Relaxed crystal structures

WNi3 (Pmmn), relaxed in r2SCAN:
{"group": "Pmmn", "origin": 2, "cell": {"a": 4.205, "b": 4.987, "c": 4.414}, "sites": [["W", "2a", 0.25, 0.25, 0.1542], ["Ni", "2b", 0.25, 0.75, 0.1644], ["Ni", "4e", 0.25, 0.5021, 0.6591]]}
